Relaxed point defects in Pt2Ga3 (P-3m1)

Each is one defect in a periodic cell, named by the atoms that it adds and removes. Nearby atoms may have rearranged, and its site needn't be the most stable one. Unless it was free, the lattice is the bulk crystal's, which may come from another functional.

One Pt vacancy (Ga42Pt27), relaxed in r2SCAN:
69
Lattice="-2.1292 -11.0637 0 10.646 3.6879 0 -2.1292 3.6879 10.4614" pbc="T T T"
Pt -0.015 -7.386 0.026
Pt 4.272 -7.382 0.022
Pt 2.125 -3.676 0.02
Ga 2.16 -8.611 1.036
Ga 8.526 -5.054 0.971
Ga -0.024 -4.938 1.029
Ga 4.252 -4.89 1.03
Ga 2.005 -1.171 0.972
Ga 6.388 -1.229 1.007
Ga 8.643 2.536 0.973
Pt 8.486 -2.531 1.738
Pt 4.215 -2.404 1.733
Pt 6.471 1.245 1.727
Pt 2.129 -6.143 1.761
Pt 6.37 -6.109 1.767
Pt -0.012 -2.499 1.788
Pt 2.172 1.23 1.765
Ga -0.006 -7.38 2.745
Ga 4.275 -7.369 2.742
Ga 2.131 -3.684 2.747
Ga 0.003 0.007 2.655
Ga 4.294 0.019 2.733
Ga 8.517 -0.042 2.738
Ga 6.356 -3.671 2.759
Ga -2.145 -6.152 4.376
Ga 2.133 -6.154 4.379
Ga 6.407 -6.152 4.39
Ga 4.249 -2.454 4.373
Ga -0.004 -2.447 4.391
Ga 2.128 1.232 4.379
Ga 6.397 1.227 4.358
Pt -0.008 -7.362 5.232
Pt -2.129 -3.688 5.231
Pt 2.123 -3.695 5.236
Pt 0.018 0.002 5.193
Pt 4.264 0.007 5.225
Pt 6.395 3.674 5.229
Pt 6.37 -3.689 5.268
Ga -0.009 -4.915 6.103
Ga 4.26 -4.92 6.082
Ga 2.139 -1.234 6.088
Ga 6.391 -1.241 6.071
Ga -0.019 2.465 6.072
Ga 4.255 2.467 6.082
Ga 8.532 2.464 6.085
Ga 2.094 -3.706 7.729
Ga -2.129 -3.646 7.724
Ga 0.032 -0.017 7.702
Ga 4.257 -0.004 7.715
Ga 2.112 3.681 7.719
Ga 6.393 3.692 7.716
Ga 6.384 -3.695 7.806
Pt -0.084 -4.933 8.735
Pt 4.216 -4.918 8.696
Pt 2.172 -1.284 8.729
Pt -2.099 -1.157 8.724
Pt 6.4 -1.189 8.674
Pt 0.018 2.421 8.694
Pt 4.259 2.455 8.7
Ga 2.135 1.202 9.431
Ga 6.411 1.25 9.432
Ga 4.228 4.923 9.425
Ga -2.255 -6.224 9.488
Ga 0 -2.459 9.454
Ga 4.383 -2.517 9.489
Ga -2.138 1.366 9.491
Pt 4.262 -0.012 10.442
Pt 2.115 3.694 10.44
Pt 6.403 3.698 10.435
